Relaxed structures: P63/mmc MoSe2(0001) on P4mm BaTiO3(100)

5 cells of MoSe2(0001) on 3 of BaTiO3(100), with [1-100] along [011]; the film is strained by +2.9% and −1.3% in the plane and −0.1% along its normal. The learned potential PET-MAD placed the film on the substrate, for up to three pairs of terminations. DFT then relaxed up to 6 Å on each side of the interface, with the rest of the substrate held and the rest of the film rigid, and the same atoms of each slab alone.

The interface (15 Ba, 20 Mo, 45 O, 40 Se and 15 Ti atoms), relaxed in r2SCAN+rVV10:
135
Lattice="3.9762 4.0379 0 -7.9523 4.0379 0 0 0 57.6" pbc="T T F"
O 0.096 1.929 6.745
O -3.88 5.967 6.745
O 0.096 5.967 6.745
O -5.917 3.887 6.767
O -1.941 3.887 6.767
O 2.035 3.887 6.767
Ti -2.064 2.096 6.878
Ti 1.912 2.096 6.878
Ti -2.064 6.134 6.878
Ba -3.995 4.047 8.678
Ba -0.019 4.047 8.678
Ba 3.957 4.047 8.678
O -1.966 1.966 8.758
O -5.942 6.004 8.758
O -1.965 6.004 8.758
O 0.048 1.962 10.745
O -5.945 3.935 10.748
O -1.969 3.935 10.748
O 2.007 3.935 10.748
O -3.928 6 10.745
O 0.048 6 10.745
Ti -2.057 2.101 10.763
Ti 1.919 2.101 10.763
Ti -2.057 6.139 10.763
Ba 0 0.013 12.731
O -1.988 1.974 12.731
Ba -3.976 4.051 12.731
Ba 0 4.051 12.731
O -5.964 6.012 12.731
O -1.988 6.012 12.731
O 0 1.974 14.719
Ti -1.988 2.087 14.719
Ti 1.988 2.087 14.719
O -5.964 3.953 14.719
O -1.988 3.953 14.719
O 1.988 3.953 14.719
O -3.976 6.012 14.719
O 0 6.012 14.719
Ti -1.988 6.125 14.719
Ba 0 0.013 16.707
O -1.988 1.974 16.707
Ba -3.976 4.051 16.707
Ba 0 4.051 16.707
O -5.964 6.012 16.707
O -1.988 6.012 16.707
O 0 1.974 18.695
Ti -1.988 2.087 18.695
Ti 1.988 2.087 18.695
O -5.964 3.953 18.695
O -1.988 3.953 18.695
O 1.988 3.953 18.695
O -3.976 6.012 18.695
O 0 6.012 18.695
Ti -1.988 6.125 18.695
Ba -0.007 0.01 20.663
O -1.985 1.972 20.658
Ba -3.983 4.048 20.663
Ba -0.007 4.048 20.663
O -5.961 6.011 20.658
O -1.986 6.01 20.658
O 0.015 1.978 22.687
Ti -2.027 2.072 22.722
Ti 1.951 2.074 22.721
O -5.962 3.966 22.694
O -1.986 3.967 22.697
O 1.991 3.967 22.7
O -3.962 6.015 22.693
O 0.014 6.014 22.69
Ti -2.026 6.11 22.721
Ba -0.016 0.021 24.582
O -1.978 1.97 24.605
Ba -0.027 4.05 24.585
Ba -4.003 4.052 24.583
O -5.961 6.001 24.603
O -1.978 6.009 24.605
Se -0.22 2.167 27.853
Se -5.797 3.791 27.854
Se -2.604 4.598 27.859
Se 0.574 5.409 27.859
Se -5.002 7.012 27.86
Mo -1.555 0.813 29.503
Mo -3.945 3.237 29.505
Mo -0.759 4.04 29.505
Mo -6.328 5.659 29.505
Mo -3.147 6.467 29.504
Se -0.224 2.171 31.153
Se -5.792 3.788 31.153
Se -2.609 4.595 31.154
Se 0.571 5.403 31.153
Se -4.996 7.018 31.154
Se -1.527 0.806 34.391
Se -3.913 3.228 34.391
Se -0.732 4.036 34.391
Se -6.298 5.651 34.391
Se -3.117 6.459 34.391
Mo -0.196 2.164 36.043
Mo -5.763 3.779 36.043
Mo -2.582 4.587 36.043
Mo 0.599 5.394 36.043
Mo -4.968 7.01 36.043
Se -1.526 0.806 37.696
Se -3.912 3.229 37.696
Se -0.731 4.036 37.696
Se -6.298 5.652 37.696
Se -3.117 6.459 37.696
Se -0.195 2.166 40.948
Se -5.762 3.781 40.948
Se -2.581 4.589 40.948
Se 0.6 5.396 40.948
Se -4.967 7.011 40.948
Mo -1.526 0.807 42.598
Mo -3.912 3.23 42.598
Mo -0.731 4.038 42.598
Mo -6.298 5.653 42.598
Mo -3.117 6.46 42.598
Se -0.197 2.166 44.249
Se -5.763 3.781 44.249
Se -2.583 4.589 44.249
Se 0.599 5.397 44.249
Se -4.968 7.012 44.249
Se -1.515 0.793 47.543
Se -3.901 3.216 47.543
Se -0.72 4.023 47.543
Se -6.287 5.638 47.543
Se -3.106 6.446 47.543
Mo -0.184 2.152 49.184
Mo -5.751 3.767 49.184
Mo -2.57 4.575 49.184
Mo 0.611 5.382 49.184
Mo -4.956 6.997 49.184
Se -1.517 0.792 50.832
Se -3.903 3.215 50.832
Se -0.722 4.022 50.832
Se -6.288 5.638 50.832
Se -3.107 6.445 50.832

The strained slab of P63/mmc MoSe2(0001) alone (20 Mo and 40 Se atoms), relaxed in r2SCAN+rVV10:
60
Lattice="3.9762 4.0379 0 -7.9523 4.0379 0 0 0 38.4" pbc="T T F"
Se -0.352 0.273 7.709
Se -2.738 2.695 7.709
Se 0.443 3.502 7.709
Se -5.124 5.117 7.709
Se -1.943 5.926 7.709
Mo -0.889 2.143 9.355
Mo 2.292 2.951 9.355
Mo -6.456 3.758 9.355
Mo -3.275 4.566 9.355
Mo -0.093 5.373 9.355
Se -0.352 0.272 11.003
Se -2.738 2.695 11.003
Se 0.443 3.502 11.003
Se -5.124 5.118 11.003
Se -1.943 5.925 11.003
Se -0.881 2.116 14.274
Se 2.3 2.923 14.274
Se -6.448 3.731 14.274
Se -3.267 4.538 14.274
Se -0.086 5.346 14.274
Mo -0.346 0.244 15.926
Mo -2.731 2.666 15.926
Mo 0.45 3.474 15.926
Mo -5.117 5.089 15.926
Mo -1.936 5.897 15.926
Se -0.881 2.116 17.579
Se 2.3 2.924 17.579
Se -6.447 3.731 17.579
Se -3.266 4.539 17.579
Se -0.085 5.346 17.579
Se -0.345 0.245 20.831
Se -2.731 2.668 20.831
Se 0.45 3.476 20.831
Se -5.116 5.091 20.831
Se -1.935 5.899 20.831
Mo -0.881 2.117 22.481
Mo 2.3 2.925 22.481
Mo -6.447 3.732 22.481
Mo -3.266 4.54 22.481
Mo -0.085 5.348 22.481
Se -0.346 0.246 24.131
Se -2.732 2.669 24.131
Se 0.449 3.476 24.131
Se -5.118 5.091 24.131
Se -1.937 5.899 24.131
Se -0.869 2.103 27.425
Se 2.312 2.91 27.425
Se -6.436 3.718 27.425
Se -3.255 4.526 27.425
Se -0.074 5.333 27.425
Mo -0.334 0.232 29.067
Mo -2.72 2.654 29.067
Mo 0.461 3.462 29.067
Mo -5.105 5.077 29.067
Mo -1.924 5.885 29.067
Se -0.871 2.102 30.714
Se 2.31 2.91 30.714
Se -6.438 3.717 30.714
Se -3.257 4.525 30.714
Se -0.076 5.332 30.714

The interface (15 Ba, 20 Mo, 45 O, 40 Se and 15 Ti atoms), relaxed in r2SCAN+rVV10:
135
Lattice="3.9762 4.0379 0 -7.9523 4.0379 0 0 0 57.6" pbc="T T F"
O -1.995 1.968 6.929
O -5.971 6.006 6.929
O -1.995 6.006 6.929
Ba 0.01 0.02 6.974
Ba -3.967 4.058 6.974
Ba 0.01 4.058 6.974
O -0.008 1.98 8.839
Ti -1.972 2.074 8.822
Ti 2.004 2.074 8.822
O -5.966 3.969 8.832
O -1.99 3.969 8.832
O 1.986 3.969 8.832
O -3.985 6.018 8.839
O -0.009 6.018 8.839
Ti -1.972 6.112 8.822
Ba 0.004 0.014 10.879
O -1.99 1.972 10.869
Ba -3.973 4.052 10.879
Ba 0.004 4.052 10.879
O -5.966 6.01 10.869
O -1.99 6.01 10.869
O 0 1.974 12.839
Ti -1.988 2.087 12.839
Ti 1.988 2.087 12.839
O -5.964 3.953 12.839
O -1.988 3.953 12.839
O 1.988 3.953 12.839
O -3.976 6.012 12.839
O 0 6.012 12.839
Ti -1.988 6.125 12.839
Ba 0 0.013 14.828
O -1.988 1.974 14.828
Ba -3.976 4.051 14.828
Ba 0 4.051 14.828
O -5.964 6.012 14.828
O -1.988 6.012 14.828
O 0 1.974 16.816
Ti -1.988 2.087 16.816
Ti 1.988 2.087 16.816
O -5.964 3.953 16.816
O -1.988 3.953 16.816
O 1.988 3.953 16.816
O -3.976 6.012 16.816
O 0 6.012 16.816
Ti -1.988 6.125 16.816
Ba 0 0.013 18.804
O -1.988 1.974 18.804
Ba -3.976 4.051 18.804
Ba 0 4.051 18.804
O -5.964 6.012 18.804
O -1.988 6.012 18.804
O 0.045 1.964 20.789
Ti -2.054 2.1 20.776
Ti 1.923 2.098 20.771
O -5.949 3.941 20.789
O -1.971 3.936 20.789
O 2.005 3.936 20.789
O -3.937 6.003 20.791
O 0.046 6.003 20.79
Ti -2.055 6.139 20.788
O -1.96 1.959 22.785
O -5.948 6.003 22.792
O -1.966 6.001 22.772
Ba -3.999 4.045 22.852
Ba -0.019 4.044 22.855
Ba 3.954 4.043 22.862
Ti -2.074 2.106 24.666
Ti 1.91 2.089 24.667
O -1.948 3.9 24.739
O 0.078 5.968 24.749
Ti -2.068 6.133 24.681
O 0.08 1.928 24.791
O -5.929 3.89 24.753
O 2.028 3.885 24.775
O -3.891 5.974 24.763
Se -0.358 0.293 27.625
Se -2.711 2.685 27.631
Se 0.438 3.522 27.631
Se -5.155 5.165 27.616
Se -1.935 5.953 27.61
Mo -3.281 4.587 29.234
Mo -0.876 2.158 29.288
Mo 2.287 2.985 29.283
Mo -6.465 3.787 29.26
Mo -0.091 5.386 29.266
Se -0.344 0.289 30.932
Se -2.746 2.725 30.906
Se 0.442 3.532 30.934
Se -5.118 5.134 30.904
Se -1.954 5.941 30.894
Se -0.909 2.13 34.196
Se 2.272 2.938 34.196
Se -6.475 3.745 34.196
Se -3.294 4.553 34.196
Se -0.113 5.361 34.196
Mo -0.373 0.258 35.848
Mo -2.759 2.681 35.848
Mo 0.422 3.489 35.848
Mo -5.145 5.104 35.848
Mo -1.964 5.911 35.848
Se -0.908 2.131 37.501
Se 2.273 2.938 37.501
Se -6.475 3.746 37.501
Se -3.294 4.553 37.501
Se -0.113 5.361 37.501
Se -0.372 0.26 40.753
Se -2.758 2.683 40.753
Se 0.423 3.49 40.753
Se -5.144 5.106 40.753
Se -1.963 5.913 40.753
Mo -0.908 2.132 42.403
Mo 2.273 2.939 42.403
Mo -6.475 3.747 42.403
Mo -3.294 4.554 42.403
Mo -0.113 5.362 42.403
Se -0.374 0.261 44.053
Se -2.76 2.683 44.053
Se 0.421 3.491 44.053
Se -5.145 5.106 44.053
Se -1.964 5.914 44.053
Se -0.897 2.117 47.347
Se 2.284 2.925 47.347
Se -6.464 3.732 47.347
Se -3.283 4.54 47.347
Se -0.102 5.348 47.347
Mo -0.362 0.246 48.989
Mo -2.747 2.669 48.989
Mo 0.434 3.476 48.989
Mo -5.133 5.092 48.989
Mo -1.952 5.899 48.989
Se -0.899 2.117 50.636
Se 2.282 2.924 50.636
Se -6.465 3.732 50.636
Se -3.284 4.539 50.636
Se -0.104 5.347 50.636
